Relaxed structures: Pm-3m Ti3AlC(100) on Pnma CoB(001)

5 cells of Ti3AlC(100) on 6 of CoB(001), with [011] along [010]; the film is strained by +4.1% and +3.3% in the plane and −1.9% along its normal. The learned potential PET-MAD placed the film on the substrate, for up to three pairs of terminations. DFT then relaxed up to 6 Å on each side of the interface, with the rest of the substrate held and the rest of the film rigid, and the same atoms of each slab alone.

The interface (15 Al, 72 B, 15 C, 72 Co and 45 Ti atoms), relaxed in r2SCAN+rVV10:
219
Lattice="-6.082 0 0 -3.041 -15.3171 0 0 0 35.84" pbc="T T F"
Co -6.845 -14.278 6.801
Co -3.804 -14.278 6.801
B -8.363 -12.925 6.817
B -5.322 -12.925 6.817
Co -6.845 -9.172 6.801
Co -3.804 -9.172 6.801
B -5.322 -7.819 6.817
B -2.281 -7.819 6.817
Co -6.845 -4.066 6.801
Co -3.804 -4.066 6.801
B -5.322 -2.713 6.817
B -2.281 -2.713 6.817
Co -6.842 -11.883 7.566
Co -3.801 -11.883 7.566
B -5.322 -10.416 7.58
B -2.281 -10.416 7.58
Co -6.842 -6.777 7.566
Co -3.801 -6.777 7.566
B -5.322 -5.311 7.58
B -2.281 -5.311 7.58
Co -3.801 -1.672 7.566
Co -0.76 -1.672 7.566
B -5.322 -0.205 7.58
B -2.281 -0.205 7.58
B -6.843 -15.185 8.574
B -3.802 -15.185 8.574
B -6.843 -10.08 8.574
B -3.802 -10.08 8.574
B -6.843 -4.974 8.574
B -3.802 -4.974 8.574
Co -8.364 -13.702 8.659
Co -5.323 -13.702 8.659
Co -5.323 -8.596 8.659
Co -2.282 -8.596 8.659
Co -5.323 -3.491 8.659
Co -2.282 -3.491 8.659
B -6.843 -12.588 9.567
B -3.801 -12.588 9.567
Co -5.322 -11.124 9.568
Co -2.281 -11.124 9.568
B -6.842 -7.482 9.567
B -3.801 -7.482 9.567
Co -5.322 -6.018 9.568
Co -2.281 -6.018 9.568
B -3.801 -2.376 9.567
B -0.76 -2.376 9.567
Co -5.322 -0.913 9.568
Co -2.281 -0.913 9.568
Co -6.843 -14.41 10.54
Co -3.802 -14.41 10.54
B -8.362 -12.933 10.535
B -5.321 -12.933 10.535
Co -6.843 -9.304 10.54
Co -3.802 -9.304 10.54
B -5.321 -7.827 10.535
B -2.28 -7.827 10.535
Co -6.843 -4.198 10.54
Co -3.802 -4.198 10.54
B -5.321 -2.721 10.535
B -2.28 -2.721 10.535
Co -6.842 -11.86 11.485
Co -3.801 -11.86 11.485
B -5.322 -10.377 11.492
B -2.281 -10.377 11.492
Co -6.842 -6.754 11.485
Co -3.801 -6.754 11.485
B -5.322 -5.272 11.492
B -2.281 -5.272 11.492
Co -3.801 -1.649 11.485
Co -0.76 -1.649 11.485
B -5.322 -0.166 11.492
B -2.281 -0.166 11.492
B -6.842 -15.151 12.467
B -3.801 -15.151 12.467
Co -8.363 -13.668 12.474
Co -5.322 -13.668 12.474
B -6.842 -10.046 12.467
B -3.801 -10.046 12.467
Co -5.322 -8.563 12.474
Co -2.281 -8.563 12.474
B -6.842 -4.94 12.467
B -3.801 -4.94 12.467
Co -5.322 -3.457 12.474
Co -2.281 -3.457 12.474
B -6.842 -12.599 13.367
B -3.799 -12.569 13.384
Co -5.34 -11.069 13.404
Co -2.264 -11.071 13.41
B -6.843 -7.55 13.408
B -3.801 -7.514 13.391
Co -5.328 -5.987 13.391
Co -2.273 -5.998 13.395
B -3.8 -2.394 13.457
B -0.758 -2.391 13.476
Co -5.321 -0.909 13.46
Co -2.281 -0.914 13.457
B -8.338 -12.909 14.348
B -5.343 -12.916 14.339
B -5.327 -7.824 14.338
Co -6.84 -14.415 14.384
Co -3.796 -14.347 14.438
B -2.277 -7.818 14.353
Co -3.801 -4.202 14.447
B -2.268 -2.74 14.448
Co -3.803 -9.256 14.522
Co -6.838 -4.211 14.456
B -5.326 -2.734 14.454
Co -6.857 -9.314 14.592
Co -3.814 -11.743 15.2
Co -3.816 -6.786 15.242
Co -6.829 -11.834 15.261
Co -6.824 -6.768 15.27
B -2.281 -5.332 15.349
B -5.32 -5.263 15.371
Co -0.765 -1.649 15.422
B -5.322 -0.204 15.402
B -2.277 -0.188 15.386
B -5.311 -10.28 15.469
B -2.297 -10.303 15.479
Co -3.796 -1.731 15.462
B -3.799 -5.002 16.329
B -6.837 -15.278 16.419
B -3.809 -14.918 16.398
Co -8.148 -13.721 16.372
Co -5.529 -13.734 16.397
B -6.844 -5.077 16.37
B -3.801 -9.895 16.529
Co -2.239 -3.605 16.458
B -6.822 -10.347 16.578
Co -5.327 -3.557 16.592
B -3.782 -12.958 16.669
B -3.79 -8.02 16.738
B -6.849 -7.389 17.034
B -6.868 -12.278 17.146
Co -5.075 -11.453 17.246
Co -2.511 -11.43 17.241
Co -5.197 -6.284 17.238
Co -2.455 -6.299 17.231
Co -5.511 -8.922 17.3
Co -2.002 -8.905 17.296
B -3.661 -2.429 17.395
B -0.825 -2.406 17.409
Co -5.492 -0.816 17.377
Co -2.14 -0.78 17.353
C -2.274 -2.682 18.375
Ti -6.748 -13.879 18.709
Ti -3.808 -13.731 18.722
Ti -6.86 -4.457 18.719
Ti -3.74 -4.467 18.706
Ti -6.844 -10.607 19.012
C -8.39 -15.29 19.077
C -5.28 -12.089 19.058
Ti -3.843 -10.46 19.077
C -2.231 -9.013 19.121
Ti -3.769 -7.509 19.061
C -5.279 -5.95 19.075
Ti -6.763 -7.53 19.207
Ti -3.82 -1.382 19.396
Ti -0.768 -1.398 19.465
Ti -2.29 -3.157 20.928
Ti -5.328 -12.237 21.047
Al -5.33 -15.113 21.142
Ti -8.376 -14.916 21.077
Al -8.376 -12.077 21.079
Ti -2.276 -9.076 21.109
Al -5.308 -9.045 21.125
Al -2.266 -5.975 21.053
Ti -5.269 -5.9 21.078
Al -5.316 -3.041 21.08
C -2.276 -2.913 23.034
Ti -3.812 -1.404 23.013
Ti -0.763 -1.39 23.006
C -8.363 -15.19 23.102
C -5.321 -12.1 23.089
Ti -6.847 -10.595 23.131
Ti -3.805 -10.58 23.127
C -2.273 -9.047 23.127
Ti -6.829 -7.515 23.11
Ti -3.78 -7.502 23.141
C -5.313 -5.994 23.105
Ti -6.837 -4.457 23.128
Ti -3.784 -4.459 23.138
Ti -6.839 -13.636 23.176
Ti -3.792 -13.62 23.178
Ti -8.357 -15.177 25.147
Ti -5.316 -12.113 25.147
Ti -2.275 -9.05 25.147
Ti -5.316 -5.986 25.147
Ti -2.275 -2.923 25.147
Al -5.318 -15.173 25.151
Al -8.359 -12.11 25.151
Al -5.318 -9.046 25.151
Al -2.277 -5.983 25.151
Al -5.318 -2.92 25.151
C -8.36 -15.175 27.198
Ti -6.837 -13.645 27.165
Ti -3.798 -13.643 27.164
C -5.319 -12.112 27.198
Ti -6.838 -10.58 27.164
Ti -3.796 -10.581 27.165
C -2.277 -9.048 27.198
Ti -6.837 -7.518 27.165
Ti -3.798 -7.516 27.164
C -5.319 -5.985 27.198
Ti -6.838 -4.453 27.164
Ti -3.796 -4.454 27.165
C -2.277 -2.921 27.198
Ti -3.797 -1.389 27.164
Ti -0.755 -1.391 27.165
Al -5.318 -15.174 29.023
Al -8.359 -12.111 29.023
Al -5.318 -9.047 29.023
Al -2.277 -5.984 29.023
Al -5.318 -2.921 29.023
Ti -8.36 -15.178 29.156
Ti -5.319 -12.114 29.156
Ti -2.278 -9.051 29.156
Ti -5.319 -5.988 29.156
Ti -2.278 -2.924 29.156

The strained slab of Pm-3m Ti3AlC(100) alone (15 Al, 15 C and 45 Ti atoms), relaxed in r2SCAN+rVV10:
75
Lattice="-6.082 0 0 -3.041 -15.3171 0 0 0 24" pbc="T T F"
C -8.348 -15.211 6.82
C -5.307 -12.147 6.82
C -2.266 -9.084 6.82
C -5.307 -6.02 6.82
C -2.266 -2.957 6.82
Ti -6.827 -13.679 7.118
Ti -3.786 -13.679 7.119
Ti -6.827 -10.616 7.118
Ti -3.786 -10.616 7.118
Ti -6.827 -7.552 7.118
Ti -3.786 -7.552 7.118
Ti -6.827 -4.489 7.119
Ti -3.786 -4.489 7.118
Ti -3.786 -1.425 7.117
Ti -0.745 -1.425 7.117
Ti -8.348 -15.211 8.996
Al -5.307 -15.211 8.996
Al -8.348 -12.147 8.996
Ti -5.307 -12.148 8.996
Al -5.307 -9.084 8.996
Ti -2.266 -9.084 8.996
Ti -5.307 -6.021 8.996
Al -2.266 -6.02 8.996
Al -5.307 -2.957 8.996
Ti -2.266 -2.957 8.996
C -8.348 -15.21 11.039
C -5.307 -12.147 11.039
C -2.266 -9.084 11.039
C -5.307 -6.02 11.039
C -2.266 -2.957 11.039
Ti -6.827 -13.679 11.061
Ti -3.786 -13.679 11.061
Ti -6.827 -10.616 11.061
Ti -3.786 -10.616 11.061
Ti -6.827 -7.552 11.061
Ti -3.786 -7.552 11.061
Ti -6.827 -4.489 11.061
Ti -3.786 -4.489 11.061
Ti -3.786 -1.425 11.062
Ti -0.745 -1.425 11.062
Ti -8.347 -15.212 13.091
Al -5.307 -15.209 13.095
Al -8.348 -12.145 13.095
Ti -5.306 -12.149 13.091
Al -5.307 -9.082 13.095
Ti -2.265 -9.085 13.091
Ti -5.306 -6.022 13.091
Al -2.266 -6.018 13.095
Al -5.307 -2.955 13.095
Ti -2.265 -2.958 13.091
C -8.349 -15.21 15.141
Ti -6.827 -13.68 15.108
Ti -3.787 -13.678 15.107
C -5.308 -12.147 15.141
Ti -6.828 -10.615 15.107
Ti -3.786 -10.616 15.108
C -2.267 -9.084 15.141
Ti -6.827 -7.553 15.108
Ti -3.787 -7.552 15.107
C -5.308 -6.02 15.141
Ti -6.828 -4.488 15.107
Ti -3.786 -4.489 15.108
C -2.267 -2.957 15.141
Ti -3.787 -1.425 15.107
Ti -0.745 -1.426 15.108
Al -5.307 -15.21 16.967
Al -8.348 -12.146 16.967
Al -5.307 -9.083 16.967
Al -2.266 -6.019 16.967
Al -5.307 -2.956 16.967
Ti -8.35 -15.213 17.1
Ti -5.309 -12.15 17.1
Ti -2.268 -9.086 17.1
Ti -5.309 -6.023 17.1
Ti -2.268 -2.959 17.1

The interface (15 Al, 72 B, 15 C, 72 Co and 45 Ti atoms), relaxed in r2SCAN+rVV10:
219
Lattice="-6.082 0 0 -3.041 -15.3171 0 0 0 35.84" pbc="T T F"
B -5.322 -10.444 6.848
B -2.281 -10.444 6.848
B -5.322 -5.338 6.848
B -2.281 -5.338 6.848
B -5.322 -0.232 6.848
B -2.281 -0.232 6.848
Co -6.843 -11.715 6.857
Co -3.802 -11.715 6.857
Co -6.843 -6.609 6.857
Co -3.802 -6.609 6.857
Co -3.802 -1.504 6.857
Co -0.761 -1.504 6.857
B -6.844 -14.97 7.458
B -3.803 -14.97 7.458
B -6.844 -9.864 7.458
B -3.803 -9.864 7.458
B -6.844 -4.758 7.458
B -3.803 -4.758 7.458
Co -8.364 -13.688 7.72
Co -5.323 -13.688 7.72
Co -5.323 -8.582 7.72
Co -2.283 -8.582 7.72
Co -5.323 -3.476 7.72
Co -2.283 -3.476 7.72
B -6.843 -12.567 8.675
B -3.802 -12.567 8.675
Co -5.322 -11.176 8.727
Co -2.281 -11.176 8.727
B -6.843 -7.461 8.675
B -3.802 -7.461 8.675
Co -5.322 -6.07 8.727
Co -2.281 -6.07 8.727
B -3.802 -2.356 8.675
B -0.761 -2.356 8.675
Co -5.322 -0.964 8.727
Co -2.281 -0.964 8.727
Co -6.843 -14.39 9.643
Co -3.803 -14.39 9.643
B -8.363 -12.969 9.644
B -5.322 -12.969 9.644
Co -6.843 -9.285 9.643
Co -3.803 -9.285 9.643
B -5.322 -7.863 9.644
B -2.281 -7.863 9.644
Co -6.843 -4.179 9.643
Co -3.803 -4.179 9.643
B -5.322 -2.757 9.644
B -2.281 -2.757 9.644
Co -6.842 -11.843 10.624
Co -3.801 -11.843 10.624
B -5.322 -10.377 10.604
B -2.281 -10.377 10.604
Co -6.842 -6.738 10.624
Co -3.801 -6.738 10.624
B -5.322 -5.272 10.604
B -2.281 -5.272 10.604
Co -3.801 -1.632 10.624
Co -0.76 -1.632 10.624
B -5.322 -0.166 10.604
B -2.281 -0.166 10.604
B -6.842 -15.151 11.569
B -3.801 -15.151 11.569
Co -8.363 -13.668 11.576
Co -5.322 -13.668 11.576
B -6.842 -10.046 11.569
B -3.801 -10.046 11.569
Co -5.322 -8.563 11.576
Co -2.281 -8.563 11.576
B -6.842 -4.94 11.569
B -3.801 -4.94 11.569
Co -5.322 -3.457 11.576
Co -2.281 -3.457 11.576
B -6.842 -12.598 12.535
B -3.801 -12.598 12.535
Co -5.322 -11.116 12.528
Co -2.281 -11.116 12.528
B -6.842 -7.493 12.535
B -3.801 -7.493 12.535
Co -5.322 -6.01 12.528
Co -2.281 -6.01 12.528
B -3.801 -2.387 12.535
B -0.76 -2.387 12.535
Co -5.322 -0.904 12.528
Co -2.281 -0.904 12.528
Co -6.853 -14.405 13.497
Co -3.781 -14.398 13.497
B -8.362 -12.924 13.506
B -5.323 -12.913 13.498
Co -6.862 -9.314 13.525
Co -3.832 -9.317 13.523
B -5.335 -7.834 13.506
B -2.293 -7.821 13.496
Co -6.819 -4.188 13.504
Co -3.804 -4.188 13.505
B -5.31 -2.73 13.509
B -2.27 -2.72 13.508
Co -3.832 -6.735 14.444
B -2.269 -5.259 14.446
B -2.268 -0.188 14.429
Co -6.87 -11.837 14.516
Co -3.774 -11.839 14.524
B -5.346 -10.392 14.531
B -2.308 -10.38 14.534
Co -6.833 -6.748 14.45
B -5.316 -5.261 14.467
Co -3.805 -1.668 14.474
Co -0.704 -1.675 14.475
B -5.302 -0.219 14.487
B -6.822 -15.189 15.405
B -3.79 -15.192 15.374
Co -8.351 -13.727 15.432
Co -5.335 -13.668 15.353
Co -5.4 -8.57 15.447
Co -2.357 -8.53 15.393
B -6.83 -4.928 15.406
B -3.783 -4.941 15.408
Co -2.24 -3.437 15.419
B -6.9 -10.034 15.476
B -3.825 -10.043 15.489
Co -5.284 -3.47 15.518
Co -2.255 -6.016 16.34
Co -2.229 -0.942 16.35
B -6.817 -12.578 16.432
B -3.771 -12.53 16.443
B -6.873 -7.437 16.445
B -3.834 -7.369 16.366
Co -5.329 -5.998 16.419
B -0.722 -2.362 16.485
B -3.721 -2.346 16.474
Co -5.355 -11.093 16.563
Co -5.269 -0.98 16.579
Co -8.284 -11.288 16.779
Co -6.706 -14.393 17.235
Co -3.921 -14.4 17.184
B -5.267 -12.95 17.33
Co -7.152 -9.252 17.324
Co -3.89 -9.145 17.289
Co -6.884 -4.178 17.345
Co -3.62 -4.207 17.295
B -8.343 -13.255 17.401
B -5.386 -7.805 17.411
B -2.341 -7.732 17.384
B -2.224 -2.633 17.431
B -5.191 -2.838 17.55
Ti -3.656 -6.233 18.639
C -5.104 -13.898 18.716
C -7.905 -10.682 18.749
Ti -6.863 -6.56 18.698
Ti -3.045 -0.647 18.744
Ti -3.665 -12.077 18.842
C -2.074 -4.733 18.786
C -5.022 -1.694 18.762
Ti -8.989 -15.057 18.944
Ti -6.798 -12.5 18.929
Ti -5.913 -9.698 19.02
C -4.987 -7.867 18.97
Ti -2.976 -9.028 19.243
Ti -3.571 -3.206 19.416
Ti -6.648 -3.053 19.361
Ti -5.011 -13.963 20.895
Ti -7.89 -10.874 20.933
Ti -4.929 -7.672 21.003
Ti -2.018 -4.944 20.955
Ti -4.901 -1.356 20.979
Al -8.048 -13.752 21.138
Al -4.843 -10.895 21.13
Al -5.062 -4.78 21.075
Al -1.971 -1.585 21.149
Al -1.811 -7.721 21.218
C -4.942 -13.868 22.991
C -7.967 -10.818 23.015
Ti -6.385 -9.355 23.044
Ti -3.356 -9.256 23.028
C -4.933 -7.782 23.043
C -1.925 -4.689 23.013
Ti -6.502 -3.159 22.952
Ti -3.461 -3.185 22.997
C -4.96 -1.635 23.021
Ti -0.363 -0.05 23.04
Ti -6.5 -12.392 23.075
Ti -3.459 -12.309 23.091
Ti -6.483 -6.239 23.107
Ti -3.47 -6.199 23.127
Ti -3.407 -0.094 23.098
Al -7.99 -13.881 25.083
Ti -4.947 -13.885 25.079
Ti -7.989 -10.821 25.079
Al -4.949 -10.818 25.083
Ti -4.947 -7.758 25.079
Al -1.908 -7.754 25.083
Al -4.949 -4.691 25.083
Ti -1.907 -4.694 25.079
Ti -4.947 -1.631 25.079
Al -1.908 -1.627 25.083
C -4.95 -13.883 27.129
Ti -6.47 -12.351 27.096
Ti -3.428 -12.352 27.096
C -7.991 -10.82 27.129
Ti -6.468 -9.289 27.096
Ti -3.429 -9.287 27.096
C -4.95 -7.756 27.129
Ti -6.47 -6.224 27.096
Ti -3.428 -6.225 27.096
C -1.909 -4.693 27.129
Ti -6.468 -3.162 27.096
Ti -3.429 -3.161 27.096
C -4.95 -1.629 27.129
Ti -3.428 -0.099 27.096
Ti -0.388 -0.097 27.096
Al -7.99 -13.882 28.955
Al -4.949 -10.819 28.955
Al -1.908 -7.755 28.955
Al -4.949 -4.692 28.955
Al -1.908 -1.629 28.955
Ti -4.95 -13.886 29.088
Ti -7.991 -10.822 29.088
Ti -4.95 -7.759 29.088
Ti -1.909 -4.695 29.088
Ti -4.95 -1.632 29.088

The interface (15 Al, 72 B, 15 C, 72 Co and 45 Ti atoms), relaxed in r2SCAN+rVV10:
219
Lattice="-6.082 0 0 -3.041 -15.3171 0 0 0 35.84" pbc="T T F"
Co -6.845 -14.278 6.834
Co -3.804 -14.278 6.834
Co -6.845 -9.172 6.834
Co -3.804 -9.172 6.834
Co -6.845 -4.066 6.834
Co -3.804 -4.066 6.834
B -8.363 -12.925 6.851
B -5.322 -12.925 6.851
B -5.322 -7.819 6.851
B -2.281 -7.819 6.851
B -5.322 -2.713 6.851
B -2.281 -2.713 6.851
Co -6.842 -11.883 7.599
Co -3.801 -11.883 7.599
B -5.322 -10.416 7.613
B -2.281 -10.416 7.613
Co -6.842 -6.777 7.599
Co -3.801 -6.777 7.599
B -5.322 -5.311 7.613
B -2.281 -5.311 7.613
Co -3.801 -1.672 7.599
Co -0.76 -1.672 7.599
B -5.322 -0.205 7.613
B -2.281 -0.205 7.613
B -6.843 -15.185 8.607
B -3.802 -15.185 8.607
B -6.843 -10.08 8.607
B -3.802 -10.08 8.607
B -6.843 -4.974 8.607
B -3.802 -4.974 8.607
Co -8.364 -13.702 8.693
Co -5.323 -13.702 8.693
Co -5.323 -8.596 8.693
Co -2.282 -8.596 8.693
Co -5.323 -3.491 8.693
Co -2.282 -3.491 8.693
B -6.843 -12.588 9.601
B -3.801 -12.588 9.601
Co -5.322 -11.124 9.602
Co -2.281 -11.124 9.602
B -6.842 -7.482 9.601
B -3.801 -7.482 9.601
Co -5.322 -6.018 9.602
Co -2.281 -6.018 9.602
B -3.801 -2.376 9.601
B -0.76 -2.376 9.601
Co -5.322 -0.913 9.602
Co -2.281 -0.913 9.602
Co -6.843 -14.41 10.573
Co -3.802 -14.41 10.573
B -8.362 -12.933 10.569
B -5.321 -12.933 10.569
Co -6.843 -9.304 10.573
Co -3.802 -9.304 10.573
B -5.321 -7.827 10.569
B -2.28 -7.827 10.569
Co -6.843 -4.198 10.573
Co -3.802 -4.198 10.573
B -5.321 -2.721 10.569
B -2.28 -2.721 10.569
Co -6.842 -11.86 11.519
Co -3.801 -11.86 11.519
B -5.322 -10.377 11.526
B -2.281 -10.377 11.526
Co -6.842 -6.754 11.519
Co -3.801 -6.754 11.519
B -5.322 -5.272 11.526
B -2.281 -5.272 11.526
Co -3.801 -1.649 11.519
Co -0.76 -1.649 11.519
B -5.322 -0.166 11.526
B -2.281 -0.166 11.526
B -6.842 -15.151 12.501
B -3.801 -15.151 12.501
Co -8.363 -13.668 12.508
Co -5.322 -13.668 12.508
B -6.842 -10.046 12.501
B -3.801 -10.046 12.501
Co -5.322 -8.563 12.508
Co -2.281 -8.563 12.508
B -6.842 -4.94 12.501
B -3.801 -4.94 12.501
Co -5.322 -3.457 12.508
Co -2.281 -3.457 12.508
B -6.857 -12.602 13.422
B -3.801 -12.646 13.404
Co -5.329 -11.106 13.431
Co -2.291 -11.121 13.433
B -3.792 -2.363 13.435
B -0.752 -2.392 13.425
Co -5.323 -0.876 13.448
Co -2.262 -0.869 13.441
B -6.839 -7.484 13.502
B -3.8 -7.492 13.505
Co -5.338 -6.008 13.502
Co -2.258 -6.007 13.503
B -8.395 -12.957 14.408
B -5.325 -12.925 14.361
Co -3.81 -9.369 14.431
Co -3.79 -4.148 14.445
B -5.328 -2.704 14.401
B -2.247 -2.704 14.394
Co -3.838 -14.422 14.507
Co -6.828 -14.339 14.547
Co -6.84 -9.291 14.47
B -5.292 -7.831 14.473
B -2.305 -7.828 14.47
Co -6.833 -4.214 14.461
Co -3.836 -11.936 15.304
Co -6.867 -11.837 15.292
Co -0.747 -1.64 15.336
Co -3.758 -1.535 15.265
B -5.315 -10.432 15.382
B -2.295 -10.409 15.379
Co -3.799 -6.667 15.439
B -5.281 -0.156 15.417
B -5.313 -5.244 15.467
B -2.259 -5.246 15.467
B -2.261 -0.081 15.497
Co -6.828 -6.868 15.57
B -6.833 -10.037 16.38
Co -2.468 -8.67 16.429
B -3.773 -4.599 16.383
Co -5.467 -3.415 16.434
B -0.684 -0.004 16.449
Co -8.459 -13.717 16.47
B -3.79 -10.307 16.462
Co -5.133 -8.704 16.46
B -6.819 -5.073 16.503
Co -2.063 -3.421 16.458
B -6.737 -14.919 16.606
B -6.594 -13.098 16.672
B -3.763 -2.573 16.863
B -6.848 -8.334 17.032
Co -4.839 -13.851 17.171
B -3.709 -12.172 17.189
Co -5.52 -11.351 17.313
B -3.803 -7.383 17.255
B -0.707 -2.084 17.316
Co -5.076 -1.071 17.255
Co -2.422 -1.097 17.291
Co -8.154 -11.195 17.432
Co -5.063 -5.713 17.474
Co -2.493 -5.737 17.462
Al -6.813 -4.014 18.588
Ti -6.791 -6.934 18.707
Ti -3.766 -3.849 18.674
Ti -3.741 -9.616 18.755
Ti -0.652 -0.189 18.826
Ti -6.911 -12.929 18.874
Al -6.761 -9.753 18.873
Al -3.765 -0.427 19.142
Al -3.78 -12.769 19.191
Al -3.763 -6.756 19.283
C -3.756 -9.754 20.836
C -6.8 -6.734 20.816
Ti -2.205 -5.151 20.812
Ti -5.327 -5.144 20.811
C -3.762 -3.622 20.769
Ti -5.305 -2.122 20.793
Ti -2.202 -2.131 20.755
C -0.72 -0.571 20.845
C -6.791 -12.761 20.892
Ti -8.312 -11.242 20.865
Ti -5.302 -11.236 20.871
Ti -8.327 -14.321 21
Ti -5.293 -14.332 21.004
Ti -5.314 -8.276 20.962
Ti -2.202 -8.271 20.966
Ti -6.8 -12.77 22.924
Al -3.761 -12.796 22.942
Ti -3.761 -9.784 22.906
Al -3.762 -6.679 22.896
Ti -6.806 -6.633 22.89
Al -6.803 -3.636 22.889
Ti -3.757 -3.63 22.863
Ti -0.732 -0.651 22.899
Al -3.764 -0.597 22.908
Al -6.802 -9.764 22.954
Ti -8.324 -14.355 24.933
Ti -5.284 -14.351 24.934
C -6.806 -12.82 24.949
Ti -5.283 -11.291 24.933
Ti -2.243 -11.288 24.934
C -3.765 -9.756 24.949
Ti -5.284 -8.225 24.934
Ti -2.242 -8.228 24.933
C -6.806 -6.693 24.949
Ti -5.283 -5.164 24.933
Ti -2.243 -5.161 24.934
C -3.765 -3.629 24.949
Ti -5.284 -2.098 24.934
Ti -2.242 -2.101 24.933
C -0.724 -0.566 24.949
Ti -6.805 -12.822 26.965
Al -3.763 -12.819 26.987
Al -6.804 -9.755 26.987
Ti -3.764 -9.758 26.965
Ti -6.805 -6.695 26.965
Al -3.763 -6.692 26.987
Ti -3.764 -3.631 26.965
Al -0.722 -3.628 26.987
Al -3.763 -0.565 26.987
Ti -0.723 -0.568 26.965
Ti -8.326 -14.354 28.823
Ti -5.283 -14.355 28.821
Ti -5.285 -11.29 28.823
Ti -2.242 -11.292 28.821
Ti -5.283 -8.229 28.821
Ti -2.244 -8.227 28.823
Ti -5.285 -5.163 28.823
Ti -2.242 -5.165 28.821
Ti -5.283 -2.102 28.821
Ti -2.244 -2.1 28.823
C -6.804 -12.821 29.105
C -3.763 -9.758 29.105
C -6.804 -6.694 29.105
C -3.763 -3.631 29.105
C -0.722 -0.568 29.105

The strained slab of Pm-3m Ti3AlC(100) alone (15 Al, 15 C and 45 Ti atoms), relaxed in r2SCAN+rVV10:
75
Lattice="-6.082 0 0 -3.041 -15.3171 0 0 0 24" pbc="T T F"
Ti -6.79 -12.872 6.852
Ti -3.749 -9.81 6.851
Ti -6.79 -6.747 6.852
Ti -3.749 -3.681 6.852
Ti -0.708 -0.62 6.852
Al -3.749 -12.873 7.008
Al -6.79 -9.81 7.008
Al -3.749 -6.746 7.008
Al -6.79 -3.683 7.008
Al -3.749 -0.62 7.008
C -6.791 -12.873 8.845
C -3.75 -9.81 8.845
C -6.791 -6.747 8.845
C -3.75 -3.683 8.845
C -0.709 -0.62 8.845
Ti -8.311 -14.405 8.88
Ti -5.27 -14.405 8.881
Ti -8.311 -11.341 8.881
Ti -5.27 -11.342 8.88
Ti -5.27 -8.278 8.881
Ti -2.229 -8.278 8.88
Ti -5.27 -5.215 8.88
Ti -2.229 -5.215 8.881
Ti -5.27 -2.151 8.881
Ti -2.229 -2.151 8.881
Ti -6.79 -12.873 10.888
Al -3.75 -12.873 10.91
Al -6.791 -9.81 10.91
Ti -3.749 -9.81 10.888
Ti -6.79 -6.747 10.888
Al -3.75 -6.746 10.91
Al -6.79 -3.683 10.911
Ti -3.749 -3.683 10.888
Al -3.75 -0.62 10.91
Ti -0.708 -0.62 10.888
Ti -8.31 -14.407 12.928
Ti -5.27 -14.404 12.93
C -6.792 -12.872 12.945
Ti -8.311 -11.34 12.93
Ti -5.269 -11.344 12.928
C -3.751 -9.809 12.945
Ti -5.27 -8.277 12.93
Ti -2.228 -8.28 12.928
C -6.792 -6.745 12.945
Ti -5.269 -5.217 12.928
Ti -2.229 -5.214 12.93
C -3.751 -3.682 12.945
Ti -5.27 -2.15 12.93
Ti -2.228 -2.153 12.928
C -0.71 -0.618 12.945
Ti -6.791 -12.874 14.961
Al -3.749 -12.871 14.983
Al -6.79 -9.808 14.983
Ti -3.75 -9.811 14.961
Ti -6.791 -6.747 14.961
Al -3.749 -6.744 14.983
Al -6.79 -3.681 14.983
Ti -3.75 -3.684 14.961
Al -3.749 -0.618 14.983
Ti -0.709 -0.62 14.961
Ti -8.312 -14.406 16.819
Ti -5.269 -14.408 16.817
Ti -8.31 -11.344 16.817
Ti -5.271 -11.343 16.819
Ti -5.269 -8.281 16.817
Ti -2.23 -8.279 16.819
Ti -5.271 -5.216 16.819
Ti -2.228 -5.217 16.817
Ti -5.269 -2.154 16.817
Ti -2.23 -2.152 16.819
C -6.79 -12.874 17.101
C -3.749 -9.81 17.101
C -6.79 -6.747 17.101
C -3.749 -3.683 17.101
C -0.708 -0.62 17.101
